Relaxed surfaces of SiBrI2 (Pnma)

Miller indices refer to the conventional cell with roughly a = 13.5 Å, b = 12.3 Å, c = 7.7 Å. A slab's termination, or an adsorbate's site, needn't be the most stable one. Unless it was free, the lattice is the bulk crystal's, which may come from another functional.

A (101) slab (16 Br, 32 I and 16 Si atoms), relaxed in r2SCAN+rVV10:
64
Lattice="12.4511 0 0 0 15.2436 0 0 0 28.8118" pbc="T T F"
Br 9.338 13.771 7.085
I 7.34 5.217 8.475
I 11.337 5.217 8.475
Si 9.338 14.77 9.057
Br 9.338 8.369 9.329
I 7.323 0.862 9.351
I 11.353 0.862 9.351
Br 3.113 1.068 9.517
Si 9.338 6.161 9.502
I 1.111 8.516 9.468
I 5.115 8.516 9.468
Br 3.113 11.705 10.21
Si 3.113 9.505 10.446
I 7.336 11.757 10.479
I 11.341 11.757 10.479
Si 9.338 13.128 10.718
Si 3.113 2.063 11.5
I 1.115 3.433 11.77
I 5.111 3.433 11.77
Si 9.338 5.646 11.781
Br 9.338 3.442 11.968
Si 3.113 9.016 12.73
Br 9.338 14.179 12.673
I 7.335 6.618 12.773
I 11.342 6.618 12.773
I 1.104 14.295 12.842
I 5.122 14.295 12.842
Br 3.113 6.807 12.918
Si 3.113 0.397 13.135
I 1.108 9.966 13.742
I 5.117 9.966 13.742
Br 9.338 10.141 13.708
Br 3.113 1.408 15.104
I 7.334 1.583 15.07
I 11.343 1.583 15.07
Si 9.338 11.152 15.677
Br 9.338 4.742 15.894
I 1.109 4.931 16.039
I 5.116 4.931 16.039
I 7.329 12.497 15.97
I 11.347 12.497 15.97
Si 9.338 2.533 16.082
Br 3.113 12.614 16.139
Br 3.113 8.106 16.843
Si 3.113 5.903 17.03
I 7.34 8.116 17.042
I 11.336 8.116 17.042
Si 9.338 9.485 17.312
Si 3.113 13.664 18.094
I 1.11 15.036 18.333
I 5.115 15.036 18.333
Si 9.338 2.044 18.366
Br 9.338 15.087 18.601
I 7.336 3.033 19.344
I 11.34 3.033 19.344
Si 3.113 5.388 19.31
Br 9.338 10.481 19.295
Br 3.113 3.18 19.483
I 1.098 10.687 19.461
I 5.128 10.687 19.461
Si 3.113 12.023 19.755
I 1.114 6.332 20.337
I 5.111 6.332 20.337
Br 3.113 13.021 21.727

A (210) slab (16 Br, 32 I and 16 Si atoms), relaxed in r2SCAN+rVV10:
64
Lattice="7.5047 0 0 0 28.2164 0 0 0 24.9459" pbc="T T F"
I 2.602 0.174 7.134
I 1.15 14.282 7.134
I 1.982 7.229 7.152
I 1.771 21.337 7.152
Br 6.521 1.933 8.197
Br 5.582 8.98 8.231
Br 4.736 16.042 8.197
Br 5.675 23.088 8.231
I 2.622 3.709 9.027
I 1.943 10.765 9.049
I 1.13 17.817 9.027
I 1.81 24.873 9.049
Si 3.054 1.321 9.241
Si 0.698 15.43 9.241
Si 1.547 8.371 9.265
Si 2.206 22.479 9.265
Si 5.299 1.011 9.795
Si 6.808 8.058 9.828
Si 5.958 15.119 9.795
Si 4.449 22.166 9.828
I 6.368 5.67 9.995
I 5.536 12.729 9.953
I 4.889 19.778 9.995
I 5.721 26.837 9.953
Br 1.853 0.442 10.882
Br 2.775 7.504 10.888
Br 1.899 14.55 10.882
Br 0.977 21.613 10.888
I 5.693 2.133 11.924
I 5.564 16.241 11.924
I 6.409 9.176 11.957
I 4.848 23.284 11.957
I 1.812 4.107 13.022
I 2.657 11.171 12.989
I 1.94 18.215 13.022
I 1.096 25.28 12.989
Br 5.651 5.797 14.064
Br 6.528 12.843 14.058
Br 5.606 19.905 14.064
Br 4.729 26.951 14.058
I 1.136 0.569 14.951
I 1.784 7.618 14.993
I 2.616 14.678 14.951
I 1.969 21.727 14.993
Si 3.056 12.289 15.118
Si 0.697 26.398 15.118
Si 2.205 5.228 15.151
Si 1.547 19.336 15.151
Si 4.451 4.918 15.705
Si 5.299 11.977 15.681
Si 6.806 19.026 15.705
Si 5.958 26.085 15.681
I 4.883 2.53 15.919
I 5.695 9.583 15.897
I 6.374 16.639 15.919
I 5.562 23.691 15.897
Br 0.984 4.306 16.749
Br 1.83 11.367 16.715
Br 2.768 18.414 16.749
Br 1.922 25.475 16.715
I 4.902 6.065 17.811
I 5.734 13.119 17.794
I 6.355 20.173 17.811
I 5.523 27.227 17.794

A (201) slab (24 Br, 48 I and 24 Si atoms), relaxed in r2SCAN+rVV10:
96
Lattice="12.4511 0 0 0 20.0332 0 0 0 31.4906" pbc="T T F"
Br 3.113 12.849 7.054
I 7.338 17.072 7.48
I 11.339 17.072 7.48
Si 9.338 17.634 8.754
Br 9.338 5.622 8.965
Si 3.113 13.097 9.252
Br 9.338 19.778 9.304
I 1.107 9.777 9.533
I 5.119 9.777 9.533
I 1.11 19.901 9.474
I 5.116 19.901 9.474
I 1.109 14.273 9.984
I 5.116 14.273 9.984
Si 3.113 10.975 10.229
Br 9.338 14.258 10.211
Si 3.113 0.47 10.726
Si 9.338 16.407 10.743
Br 3.113 2.622 11.24
Si 9.338 5.897 11.16
I 7.335 2.584 11.492
I 11.342 2.584 11.492
I 7.325 7.064 11.879
I 11.351 7.064 11.879
I 7.333 16.993 11.994
I 11.344 16.993 11.994
Br 3.113 7.13 12.102
Br 3.113 17.13 12.15
Si 9.338 3.794 12.175
Br 3.113 11.257 12.425
I 7.334 11.463 12.517
I 11.342 11.463 12.517
Si 3.113 19.273 12.713
Si 9.338 12.014 13.792
I 1.109 19.831 13.984
I 5.117 19.831 13.984
Br 9.338 20.019 13.999
Si 3.113 7.448 14.297
Br 9.338 4.136 14.367
Br 9.338 14.153 14.377
I 1.106 14.31 14.47
I 5.12 14.31 14.47
I 1.104 4.167 14.577
I 5.122 4.167 14.577
I 1.11 8.648 14.997
I 5.116 8.648 14.997
Br 9.338 8.623 15.206
Si 3.113 5.34 15.299
Si 3.113 14.891 15.727
Si 9.338 10.765 15.764
Si 9.338 0.282 16.192
Br 3.113 17.033 16.285
I 7.336 17.008 16.493
I 11.341 17.008 16.493
I 7.329 1.456 16.914
I 11.348 1.456 16.914
I 7.331 11.346 17.02
I 11.345 11.346 17.02
Br 3.113 1.486 17.124
Br 3.113 11.503 17.113
Si 9.338 18.208 17.193
Br 3.113 5.637 17.492
I 7.334 5.825 17.506
I 11.342 5.825 17.506
Si 3.113 13.642 17.699
Si 9.338 6.382 18.778
I 1.109 14.193 18.973
I 5.117 14.193 18.973
Br 9.338 14.399 19.065
Si 3.113 1.829 19.316
Br 9.338 8.525 19.341
Br 9.338 18.526 19.389
I 1.107 8.663 19.496
I 5.118 8.663 19.496
I 1.1 18.592 19.612
I 5.126 18.592 19.612
I 1.109 3.039 19.999
I 5.116 3.039 19.999
Br 9.338 3 20.251
Si 3.113 19.759 20.33
Si 3.113 9.249 20.748
Si 9.338 5.153 20.765
Br 3.113 11.397 21.279
Si 9.338 14.681 21.262
I 7.335 11.383 21.507
I 11.342 11.383 21.507
I 7.335 5.755 22.017
I 11.341 5.755 22.017
I 7.332 15.879 21.958
I 11.344 15.879 21.958
Br 3.113 5.878 22.186
Si 9.338 12.559 22.238
Br 3.113 0.001 22.525
Si 3.113 8.022 22.737
I 1.112 8.584 24.011
I 5.113 8.584 24.011
Br 9.338 12.807 24.436

A (100) slab (8 Br, 16 I and 8 Si atoms), relaxed in r2SCAN+rVV10:
32
Lattice="7.5047 0 0 0 12.4511 0 0 0 27.497" pbc="T T F"
I 1.987 1.104 7.091
I 1.987 5.121 7.091
Br 5.6 3.113 7.2
Si 1.554 3.113 8.406
Si 6.814 3.113 9.048
Br 2.78 3.113 10.248
I 6.395 1.104 10.36
I 6.395 5.122 10.36
I 2.627 7.334 10.454
I 2.627 11.343 10.454
Br 6.531 9.338 10.562
Si 3.059 9.338 11.771
Si 5.304 9.338 12.405
Br 1.862 9.338 13.637
I 5.713 7.329 13.72
I 5.713 11.348 13.72
I 1.792 1.103 13.777
I 1.792 5.122 13.777
Br 5.643 3.113 13.86
Si 2.201 3.113 15.092
Si 4.446 3.113 15.726
Br 0.973 3.113 16.935
I 4.878 1.108 17.043
I 4.878 5.117 17.043
I 1.11 7.329 17.137
I 1.11 11.348 17.137
Br 4.725 9.338 17.249
Si 0.691 9.338 18.449
Si 5.951 9.338 19.091
Br 1.905 9.338 20.297
I 5.518 7.33 20.406
I 5.518 11.347 20.406

A (111) slab (16 Br, 32 I and 16 Si atoms), relaxed in r2SCAN+rVV10:
64
Lattice="14.5379 0 0 3.874 14.7431 0 0 0 27.8122" pbc="T T F"
I 11.611 13.538 7.103
Br 11.449 5.701 8.151
Br 9.993 1.383 8.79
Br 2.722 1.642 8.919
Si 13.136 14.043 8.935
I 15.006 12.478 8.966
I 9.265 8.689 9.123
I 16.569 8.715 9.194
I 15.022 4.593 9.906
Si 10.773 6.927 9.868
I 7.688 4.585 10.197
Si 2.006 2.84 10.636
I 6.15 0.515 10.927
I 13.445 0.509 10.929
Br 4.148 11.424 10.877
I 12.685 7.874 11.045
Si 3.514 9.307 11.037
Si 11.98 13.808 10.952
I 5.449 7.828 11.066
Br 11.383 11.683 11.123
Si 9.63 5.515 11.337
I 3.895 3.768 11.87
I 11.162 3.752 12.022
Si 0.841 1.433 12.09
I 6.208 14.394 12.824
I 13.486 14.413 12.775
Si 16.879 9.077 13.045
I 14.961 10.579 12.979
I 7.765 10.671 12.955
Br 8.997 6.73 13.074
Br 16.232 6.968 13.202
Br 14.742 2.681 13.808
Br 7.544 2.923 14.004
Br 9.928 13.379 14.611
Br 17.163 13.618 14.738
I 11.198 9.768 14.833
Si 9.281 11.27 14.767
I 3.857 9.677 14.857
I 12.674 5.934 15.038
I 5.414 5.954 14.988
Si 6.907 4.171 15.722
I 11.124 1.853 15.79
I 3.854 1.837 15.942
Si 12.656 0.089 16.476
Br 14.777 8.664 16.689
I 6.173 12.519 16.746
Si 8.108 11.04 16.775
I 13.475 12.473 16.767
I 1.598 5.089 16.885
I 8.84 5.095 16.884
Si 14.18 6.539 16.86
Br 7.474 8.923 16.935
Si 5.742 2.764 17.176
I 14.598 1.02 17.615
I 7.264 1.011 17.906
Si 15.387 13.42 17.944
I 9.591 11.633 18.618
I 16.895 11.659 18.689
I 11.154 7.87 18.846
Br 5.026 3.963 18.893
Si 13.024 6.305 18.878
Br 12.293 4.222 19.023
Br 14.711 14.646 19.661
I 14.549 6.809 20.709

A (001) slab (16 Br, 32 I and 16 Si atoms), relaxed in r2SCAN+rVV10:
64
Lattice="12.4511 0 0 0 13.2683 0 0 0 31.127" pbc="T T F"
Br 9.338 10.106 7.129
Br 3.113 0.2 8.012
I 7.329 13.243 8.018
I 11.348 13.243 8.018
Si 9.338 11.92 8.393
I 1.113 3.354 8.827
I 5.112 3.354 8.827
Si 3.113 2.032 9.258
Si 9.338 11.249 10.629
Br 3.113 9.787 10.833
I 7.334 9.927 11.059
I 11.342 9.927 11.059
Si 3.113 1.358 11.496
Br 9.338 6.45 11.725
I 1.107 6.646 11.74
I 5.119 6.646 11.74
I 1.107 0.033 11.885
I 5.119 0.033 11.885
Br 9.338 13.085 11.872
Si 3.113 7.98 12.109
I 7.341 3.288 12.555
I 11.336 3.288 12.555
Br 3.113 3.186 12.743
Si 9.338 4.62 12.975
Si 3.113 8.645 14.348
Br 9.338 10.095 14.673
I 1.109 9.963 14.786
I 5.116 9.963 14.786
Si 9.338 5.291 15.211
I 7.328 13.248 15.527
I 11.348 13.248 15.527
Br 3.113 0.154 15.566
I 7.328 6.613 15.6
I 11.348 6.613 15.6
Br 3.113 6.788 15.561
Si 9.338 11.925 15.916
I 1.109 3.329 16.341
I 5.116 3.329 16.341
Br 9.338 3.461 16.454
Si 3.113 2.011 16.779
Si 9.338 11.254 18.151
Br 3.113 9.82 18.384
I 7.341 9.922 18.572
I 11.336 9.922 18.572
Si 3.113 1.346 19.018
I 1.107 6.667 19.242
I 5.119 6.667 19.242
Br 9.338 6.451 19.255
I 1.107 0.012 19.387
I 5.119 0.012 19.387
Br 9.338 13.084 19.402
Si 3.113 7.993 19.631
I 7.334 3.293 20.067
I 11.342 3.293 20.067
Br 3.113 3.153 20.294
Si 9.338 4.615 20.498
Si 3.113 8.666 21.869
I 1.113 9.989 22.3
I 5.112 9.989 22.3
Si 9.338 5.286 22.734
I 7.329 6.608 23.109
I 11.348 6.608 23.109
Br 3.113 6.834 23.115
Br 9.338 3.472 23.998

A (011) slab (16 Br, 32 I and 16 Si atoms), relaxed in r2SCAN+rVV10:
64
Lattice="13.2683 0 0 0 14.5379 0 0 0 27.9003" pbc="T T F"
I 3.482 1.941 7.065
I 3.152 9.21 7.065
Br 0.073 6.995 7.553
Br 6.561 14.264 7.553
Si 4.693 0.415 8.526
Si 1.941 7.684 8.526
I 3.334 5.783 9.145
I 3.301 13.052 9.145
I 13.172 3.377 9.544
I 6.731 10.646 9.544
Br 10.083 1.135 9.924
I 6.625 3.504 9.856
Br 9.82 8.404 9.924
I 0.009 10.773 9.856
Si 5.296 1.556 10.471
Si 1.338 8.825 10.471
Si 11.901 1.857 10.957
Si 8.001 9.126 10.957
Br 3.439 2.188 11.493
Br 3.195 9.457 11.493
I 6.634 7.243 11.689
I 0.001 14.512 11.689
I 6.578 0.022 11.863
I 0.056 7.291 11.863
I 9.94 4.968 12.255
I 9.963 12.236 12.255
Si 11.266 3.02 12.88
Si 8.637 10.289 12.88
I 3.338 5.742 13.589
I 3.296 13.011 13.589
Br 13.139 3.645 13.889
Br 6.764 10.914 13.889
Br 6.505 3.623 14.011
Br 0.129 10.892 14.011
I 9.972 1.527 14.311
I 9.93 8.796 14.311
Si 4.631 4.248 15.021
Si 2.003 11.517 15.021
I 3.305 2.301 15.645
I 3.329 9.57 15.645
I 13.212 7.247 16.038
I 6.69 14.515 16.038
I -0.001 0.026 16.211
I 6.635 7.295 16.211
Br 10.074 5.081 16.407
Br 9.829 12.35 16.407
Si 5.267 5.412 16.943
Si 1.367 12.68 16.943
Si 11.93 5.713 17.429
Si 7.972 12.981 17.429
I 13.26 3.765 18.044
Br 3.449 6.134 17.977
I 6.643 11.034 18.044
Br 3.186 13.403 17.977
I 6.537 3.892 18.357
I 0.097 11.161 18.357
I 9.968 1.486 18.755
I 9.935 8.755 18.755
Si 11.327 6.854 19.374
Si 8.575 14.123 19.374
Br 6.707 0.274 20.348
Br 13.195 7.543 20.348
I 10.116 5.328 20.835
I 9.786 12.597 20.835

A (211) slab (24 Br, 48 I and 24 Si atoms), relaxed in r2SCAN+rVV10 with the first 61 atoms held:
96
Lattice="14.5379 0 0 -6.7898 18.4742 0 0 0 31.6831" pbc="T T F"
Si -0.377 7.092 11.573
Br -4.618 14.307 11.57
Br 2.651 14.5 11.756
Br 0.247 9.147 12.123
Br 4.106 18.366 12.142
Br 3.642 0.108 12.314
Br 7.501 9.327 12.333
Br 5.097 3.975 12.7
Br 12.366 4.167 12.887
Si 8.125 11.382 12.883
I -1.084 12.793 13.326
I 6.185 12.792 13.324
Si -1.533 6.223 13.403
I 0.495 16.987 13.726
I 11.08 7.658 13.821
I 3.89 7.787 13.762
Si 2.012 15.081 13.794
I 7.685 16.932 13.856
I 1.525 2.648 14.261
I 8.794 2.649 14.262
Si 3.018 0.723 14.351
Si 0.856 13.279 14.721
I 2.349 11.354 14.812
I 9.618 11.353 14.811
I 3.937 15.544 15.216
I -0.016 6.215 15.311
I 7.332 6.343 15.252
I -3.411 15.489 15.346
Si -4.928 17.395 15.278
I 4.958 1.208 15.747
I 12.227 1.209 15.748
Si 5.407 7.779 15.669
Si 10.287 2.62 16.189
Br 6.046 9.834 16.186
Br -1.223 10.027 16.372
Br 10.911 4.675 16.739
Br 0.232 13.894 16.758
Br 3.627 4.854 16.949
Br 7.516 14.11 16.931
Br -5.567 17.976 17.316
Si 4.251 6.91 17.499
Br 1.702 18.169 17.503
I 2.311 8.32 17.941
I 9.58 8.321 17.942
Si 9.131 1.75 18.019
I -3.379 12.515 18.342
I 7.206 3.186 18.437
I 0.016 3.315 18.378
Si -1.862 10.608 18.411
I 3.811 12.46 18.473
I 5.399 16.65 18.877
I -1.87 16.651 18.878
Si 6.892 14.724 18.968
Si -3.018 8.807 19.337
I -1.525 6.881 19.428
I 5.744 6.88 19.427
I 0.063 11.071 19.832
I 10.648 1.742 19.927
I 3.458 1.871 19.868
Si 5.736 12.923 19.894
I 7.253 11.016 19.963
Br 13.309 0.526 7.121
Br 7.573 4.645 7.713
I 2.771 17.275 8.721
I 11.152 2.991 9.099
I 7.799 12.262 9.124
Si 12.667 1.087 9.162
I 3.81 2.911 9.259
I -1.865 7.13 9.642
I 5.371 7.13 9.604
Si 6.888 5.228 9.735
Si 4.726 17.759 10.1
I 6.213 15.832 10.186
I 0.062 1.53 10.576
I -3.327 10.813 10.631
I 7.269 1.514 10.728
Si 5.744 3.411 10.659
I 1.558 5.688 11.113
Si 9.289 12.249 11.056
I 8.798 5.738 11.157
Si 1.534 3.299 20.286
I 1.562 15.215 20.388
I 8.833 15.212 20.359
Br 2.153 5.361 20.798
Si -0.39 16.604 20.819
Br 7.008 0.19 21.36
Br 10.869 9.402 21.371
Br 14.265 0.389 21.608
Br 5.067 13.489 21.927
Si 0.372 2.444 22.125
Br -2.283 13.698 22.081
I 12.976 3.86 22.568
Si -1.561 15.713 22.636
I -3.439 17.195 23.107
I 1.858 2.414 24.057
I -0.052 15.573 24.544

A (110) slab (16 Br, 32 I and 16 Si atoms), relaxed in r2SCAN+rVV10:
64
Lattice="7.5047 0 0 0 18.1955 0 0 0 35.3607" pbc="T T F"
I 1.228 16.889 7.207
Br 4.779 0.212 8.699
I 1.784 5.595 9.409
I 5.5 14.716 9.388
Si 0.732 17.465 9.522
Si 5.982 17.036 9.948
I 1.147 1.632 9.963
Br 1.905 16.198 10.905
Br 5.685 6.925 11.002
I 4.915 3.217 11.586
I 2.63 12.284 11.686
Si 2.223 5.999 11.776
Si 4.466 5.526 12.211
I 1.825 8.334 12.348
I 5.593 17.476 12.313
Br 0.996 4.654 13.032
Br 6.56 13.612 13.267
I 5.755 9.906 13.848
I 1.98 0.749 13.969
Si 3.091 12.69 14.049
Si 5.337 12.22 14.473
I 4.865 5.889 14.589
I 2.662 15.019 14.624
Br 1.886 11.329 15.317
Br 5.624 2.029 15.502
I 1.106 7.437 16.221
I 6.404 16.537 16.218
Si 1.569 1.154 16.337
Si 6.833 0.675 16.775
I 1.955 3.493 16.903
I 5.709 12.59 16.854
Br 2.804 18.014 17.599
Br 4.701 8.702 17.762
I 5.55 5.027 18.458
I 1.796 14.126 18.507
Si 0.671 7.845 18.585
Si 5.935 7.366 19.024
I 6.399 1.084 19.14
I 1.101 10.179 19.143
Br 1.881 6.491 19.859
Br 5.618 15.387 20.044
I 4.843 11.697 20.736
I 2.64 2.631 20.772
Si 2.168 14.496 20.888
Si 4.414 14.026 21.312
I 5.525 7.772 21.392
I 1.749 16.809 21.513
Br 0.944 13.104 22.094
Br 6.509 3.866 22.329
I 5.68 0.186 23.012
I 1.912 9.24 23.047
Si 3.038 2.994 23.15
Si 5.281 2.521 23.584
I 4.875 14.431 23.675
I 2.59 5.303 23.775
Br 1.819 1.595 24.359
Br 5.6 10.518 24.456
I 6.357 6.889 25.397
Si 1.522 9.68 25.413
Si 6.773 9.25 25.839
I 5.721 2.925 25.951
I 2.005 12 25.972
Br 2.726 8.308 26.662
I 6.277 9.826 28.153

A (010) slab (8 Br, 16 I and 8 Si atoms), relaxed in r2SCAN+rVV10:
32
Lattice="7.5047 0 0 0 13.2683 0 0 0 24.5244" pbc="T T F"
I 5.399 0.082 7.13
I 1.145 3.198 7.092
I 5.858 6.716 7.13
I 2.608 9.832 7.092
Si 5.894 1.365 9.14
Si 0.648 1.954 9.129
Si 5.363 7.999 9.14
Si 3.104 8.588 9.129
Br 1.812 0.072 9.199
Br 4.703 3.226 9.198
Br 1.94 6.707 9.199
Br 6.554 9.86 9.198
I 1.083 3.305 11.113
I 2.669 9.94 11.113
I 5.52 0.042 11.153
I 5.737 6.676 11.153
I 4.836 3.329 13.412
I 1.768 6.593 13.371
I 6.421 9.963 13.412
I 1.984 13.227 13.371
Br 0.95 3.408 15.326
Br 5.564 6.562 15.326
Br 2.802 10.043 15.326
Br 5.693 13.196 15.326
Si 4.4 4.68 15.396
Si 2.141 5.269 15.385
Si 6.857 11.314 15.396
Si 1.611 11.903 15.385
I 4.897 3.436 17.432
I 1.647 6.552 17.394
I 6.36 10.071 17.432
I 2.106 13.187 17.394

A (021) slab (24 Br, 48 I and 24 Si atoms), relaxed in r2SCAN+rVV10:
96
Lattice="13.2683 0 0 0 19.5015 0 0 0 33.1633" pbc="T T F"
I 3.486 19.074 7.039
Br 6.574 17.172 8.237
I 13.227 1.665 8.903
Si 4.699 18.13 8.929
I 6.571 2.017 9.195
I 3.163 12.177 9.449
Br 10.083 19.283 9.999
I 3.314 16.519 10.126
Si 5.288 0.34 10.405
Br 0.076 10.254 10.633
Si 11.917 0.765 10.748
I 10.059 4.191 10.927
Br 3.427 1.213 11.218
Si 1.944 11.222 11.329
I 6.728 14.356 11.303
I 0.014 14.577 11.549
I 3.423 5.304 11.89
I 13.243 18.708 12.074
Si 11.305 2.51 12.176
I 6.603 18.823 12.185
Br 9.818 12.368 12.407
I 3.329 9.629 12.544
Si 1.34 12.947 12.783
Br 13.176 3.372 12.985
Br 6.536 3.405 13.077
Si 7.997 13.39 13.142
I 9.957 16.753 13.334
Br 3.194 13.884 13.539
I 13.15 7.507 13.71
Si 4.661 4.362 13.765
I 9.953 1.565 13.972
I 6.614 7.707 13.952
I 3.292 17.937 14.33
I 6.631 11.853 14.454
I 0.054 11.963 14.602
Si 8.631 15.124 14.571
Br 10.054 5.548 14.85
I 3.301 2.777 15.022
Si 5.277 6.095 15.201
Br 6.761 16.049 15.321
Br 0.125 16.072 15.426
Si 11.897 6.543 15.56
I 9.943 9.903 15.753
Br 3.432 7.049 15.961
I 6.7 0.66 16.143
Si 1.996 17 16.172
I 0.011 0.786 16.302
I 9.929 14.19 16.413
I 3.339 11.088 16.75
I 13.257 4.99 16.861
I 6.569 5.116 17.02
Si 11.272 8.278 16.991
Br 9.836 18.229 17.202
I 3.325 15.374 17.411
Si 1.371 18.735 17.603
Br 13.144 9.205 17.738
Br 6.508 9.228 17.842
Si 7.991 19.182 17.963
I 9.968 2.999 18.142
Br 3.215 0.228 18.313
Si 4.637 10.153 18.592
I 13.214 13.314 18.561
I 6.637 13.425 18.709
I 9.976 7.341 18.834
I 3.316 4.211 19.191
I 6.654 17.57 19.212
Si 8.607 1.414 19.398
I 0.119 17.771 19.454
Br 10.074 11.393 19.624
I 3.312 8.524 19.829
Si 5.271 11.888 20.022
Br 6.733 2.371 20.086
Br 0.092 2.404 20.178
Si 11.928 12.331 20.381
I 9.939 15.649 20.619
Br 3.45 12.909 20.756
Si 1.963 3.266 20.988
I 6.665 6.455 20.978
I 0.025 6.57 21.089
I 9.845 0.472 21.274
I 13.255 10.7 21.615
Si 11.324 14.055 21.834
Br 9.841 4.563 21.945
I 6.54 10.921 21.86
I 3.21 1.585 22.237
Si 1.352 5.011 22.416
Br 13.192 15.024 22.53
Si 7.98 5.436 22.758
I 9.954 8.758 23.037
Br 3.186 5.995 23.164
I 10.105 13.1 23.714
I 6.697 3.759 23.969
Si 8.569 7.148 24.234
I 0.042 4.111 24.26
Br 6.694 8.105 24.926
I 9.782 6.204 26.124

A (230) slab (24 Br, 48 I and 24 Si atoms), relaxed in r2SCAN+rVV10:
96
Lattice="7.5047 0 0 0 46.9526 0 0 0 26.4737" pbc="T T F"
I 1.955 11.463 7.186
I 2.564 23.456 7.175
I 1.797 34.939 7.186
I 1.188 46.932 7.175
I 5.829 20.891 8.805
I 5.428 44.367 8.805
I 6.22 8.942 8.929
Br 5.499 12.689 8.949
I 5.037 32.418 8.929
Br 5.758 36.166 8.949
Br 4.734 1.169 8.95
Br 6.523 24.645 8.95
Si 0.68 0.042 9.557
Si 1.461 11.634 9.565
Si 3.072 23.519 9.557
Si 2.292 35.111 9.565
Si 6.716 11.113 9.918
Si 5.331 23.023 9.868
Si 4.541 34.59 9.918
Si 5.926 46.5 9.868
I 1.808 13.901 10.395
I 1.944 37.378 10.395
I 1.095 2.253 10.498
I 2.657 25.729 10.498
I 1.064 17.977 10.575
Br 1.912 21.975 10.64
I 2.688 41.453 10.575
Br 1.84 45.451 10.64
Br 2.675 10.191 10.719
Br 1.077 33.667 10.719
I 1.624 6.25 10.839
I 2.129 29.726 10.839
I 5.382 15.244 12.128
I 5.875 38.72 12.128
I 6.333 11.112 12.324
Br 4.644 19 12.341
I 5.725 22.943 12.272
I 4.924 34.588 12.324
Br 6.613 42.476 12.341
I 5.532 46.419 12.272
I 4.815 3.494 12.405
I 6.442 26.971 12.405
Br 5.484 7.264 12.586
Br 5.773 30.74 12.586
Si 0.584 17.865 12.967
Si 3.168 41.341 12.967
Si 2.073 6.113 13.235
Si 5.825 17.363 13.239
Si 1.68 29.589 13.235
Si 5.432 40.84 13.239
Si 4.337 5.612 13.506
Si 6.92 29.088 13.506
Br 1.732 16.212 13.888
Br 2.02 39.689 13.888
Br 0.892 4.476 14.133
I 2.58 12.364 14.15
I 1.063 19.982 14.069
Br 2.861 27.953 14.133
I 1.172 35.841 14.15
I 2.689 43.458 14.069
I 1.973 0.533 14.202
I 1.78 24.01 14.202
I 1.63 8.232 14.345
I 2.122 31.708 14.345
I 5.376 17.226 15.635
I 5.881 40.703 15.635
Br 5.664 1.502 15.833
Br 6.428 13.285 15.755
Br 5.593 24.978 15.833
Br 4.829 36.762 15.755
I 4.816 5.5 15.899
I 6.441 28.976 15.899
I 4.847 21.224 15.975
I 6.41 44.7 15.975
I 5.561 9.575 16.078
I 5.696 33.051 16.078
Si 1.579 0.453 16.605
Si 2.963 12.363 16.556
Si 2.174 23.929 16.605
Si 0.789 35.839 16.556
Si 5.213 11.842 16.909
Si 4.433 23.434 16.917
Si 6.044 35.318 16.909
Si 6.824 46.91 16.917
Br 1.747 10.787 17.525
I 2.468 14.534 17.544
Br 0.982 22.307 17.523
Br 2.005 34.263 17.525
I 1.285 38.011 17.544
Br 2.77 45.783 17.523
I 2.076 2.586 17.669
I 1.676 26.062 17.669
I 6.316 0.02 19.299
I 5.707 12.013 19.287
I 4.941 23.497 19.299
I 5.55 35.489 19.287

A (120) slab (16 Br, 32 I and 16 Si atoms), relaxed in r2SCAN+rVV10:
64
Lattice="7.5047 0 0 0 29.3124 0 0 0 29.1685" pbc="T T F"
I 1.771 0.934 7.068
I 4.96 27.436 8.484
I 1.205 12.662 8.564
Br 5.709 1.841 8.975
Si 2.24 0.728 9.449
Si 4.486 0.16 9.737
I 5.447 9.935 9.899
I 2.08 24.324 10.03
Br 1.022 28.43 10.35
Br 4.749 13.651 10.458
I 1.879 2.838 10.62
Si 0.695 12.469 10.939
Si 5.941 11.938 11.192
I 2.659 6.855 11.327
I 6.339 21.525 11.356
Br 1.856 10.819 11.849
Br 5.662 25.247 11.912
I 1.108 14.566 12.113
I 4.875 29.157 12.121
Si 1.589 24.074 12.403
I 5.836 3.952 12.529
Si 6.838 23.526 12.656
I 1.647 18.529 12.916
Br 6.583 7.652 13.197
Br 2.793 22.447 13.292
I 5.542 11.59 13.571
I 1.955 26.163 13.605
Si 3.138 6.452 13.688
Si 5.402 5.92 13.893
I 1.086 0.854 14.137
I 4.841 15.602 14.131
Br 1.99 4.7 14.402
Br 5.515 19.324 14.766
I 2.664 8.421 15.038
I 6.418 23.169 15.032
Si 2.103 18.104 15.276
Si 4.366 17.572 15.481
I 1.962 12.433 15.598
I 5.55 27.173 15.563
Br 4.712 1.577 15.876
Br 0.922 16.372 15.972
I 5.858 5.494 16.253
Si 0.666 0.498 16.513
I 1.669 20.072 16.639
Si 5.915 29.262 16.766
I 2.63 24.179 17.048
I 6.396 9.457 17.055
Br 5.648 13.205 17.32
Br 1.843 28.089 17.256
I 1.166 2.499 17.812
I 4.846 17.168 17.841
Si 1.564 12.085 17.976
Si 6.81 11.554 18.23
I 5.625 21.186 18.548
Br 2.755 10.372 18.711
Br 6.482 24.906 18.819
I 5.424 29.012 19.138
I 2.058 14.088 19.269
Si 3.018 23.863 19.432
Si 5.265 23.296 19.719
Br 1.795 22.183 20.194
I 6.3 11.361 20.605
I 2.544 25.9 20.684
I 5.734 23.09 22.1
